Relaxed structures: In0.1875Ga0.8125As0.6875Sb0.3125/In0.1875Al0.8125As0.6875Sb0.3125 on InP(001)

Each layer is strained to the substrate's lattice, and an alloy is one quasirandom cell.

A superlattice of the two layers (Al20As36Ga20In8Sb12), relaxed in r2SCAN:
96
Lattice="8.3226 0 0 0 8.3226 0 0 0 35.2994" pbc="T T T"
In 0.09 0.017 0.67
Ga 4.081 0.025 0.682
Ga 4.133 4.149 0.804
Ga 0.041 4.155 0.824
As 2.177 0.018 2.245
As 6.226 4.144 2.187
As 2.109 4.151 2.24
Sb 6.161 0.025 2.259
Ga 2.125 6.243 3.609
Ga 2.129 2.088 3.652
Ga 6.209 2.201 3.73
Ga 6.216 6.13 3.655
As 0.03 2.169 5.009
As 0.012 6.165 4.951
As 4.163 6.234 5.063
As 4.14 2.091 5.155
Ga 0.073 4.191 6.42
Ga 4.08 4.209 6.471
Ga 4.175 8.272 6.545
In 8.298 8.306 6.498
As 2.066 4.279 7.861
Sb 6.242 4.173 7.974
As 2.152 8.2 7.974
As 6.166 8.293 8.07
In 2.115 2.121 9.341
Ga 2.032 6.191 9.439
Ga 6.189 1.999 9.479
Ga 6.299 6.299 9.555
As 0.036 6.158 10.939
Sb 8.268 2.157 11.026
Sb 4.129 6.24 11.068
Sb 4.192 2.078 11.16
Ga 8.306 4.268 12.588
In 0.11 8.208 12.571
Ga 4.186 4.191 12.698
Ga 4.05 8.295 12.699
As 2.075 4.193 14.014
As 6.252 4.214 14.09
As 2.136 8.304 14.224
Sb 6.189 8.291 14.195
Ga 2.084 2.162 15.484
Ga 2.111 6.171 15.533
Ga 6.241 2.21 15.574
Ga 6.215 6.126 15.656
As 4.127 2.144 16.949
As 0.033 2.227 16.898
As 0.038 6.098 16.932
As 4.121 6.186 17.021
In 0.085 0.009 18.314
Al 4.065 0.021 18.299
Al 4.131 4.145 18.435
Al 0.033 4.151 18.452
As 6.224 4.142 19.815
As 2.185 0.014 19.888
Sb 6.15 0.023 19.896
As 2.102 4.147 19.866
Al 2.121 6.238 21.237
Al 2.125 2.085 21.278
Al 6.216 6.119 21.301
Al 6.208 2.209 21.37
As 0.034 2.17 22.633
As 0.019 6.155 22.578
As 4.153 6.235 22.697
As 4.133 2.083 22.786
Al 0.09 4.184 24.056
Al 4.067 4.201 24.102
In 8.305 8.304 24.127
Al 4.169 8.273 24.174
As 2.066 4.288 25.51
Sb 6.248 4.176 25.609
As 2.158 8.205 25.614
As 6.159 8.279 25.694
In 2.119 2.123 27.001
Al 6.201 1.981 27.1
Al 2.017 6.204 27.079
Al 6.314 6.308 27.203
As 0.04 6.15 28.597
Sb 8.267 2.163 28.687
Sb 4.124 6.241 28.709
Sb 4.21 2.078 28.811
In 0.108 8.213 30.235
Al 8.312 4.282 30.26
Al 4.179 4.196 30.369
Al 4.034 8.292 30.365
As 2.071 4.197 31.689
As 6.257 4.217 31.745
As 2.135 8.307 31.912
Sb 6.189 8.3 31.874
Al 2.085 2.166 33.155
Al 6.244 2.234 33.25
Al 2.107 6.174 33.207
Al 6.222 6.115 33.329
As 4.13 2.149 34.605
As 0.036 2.237 34.554
As 0.039 6.099 34.591
As 4.125 6.19 34.674
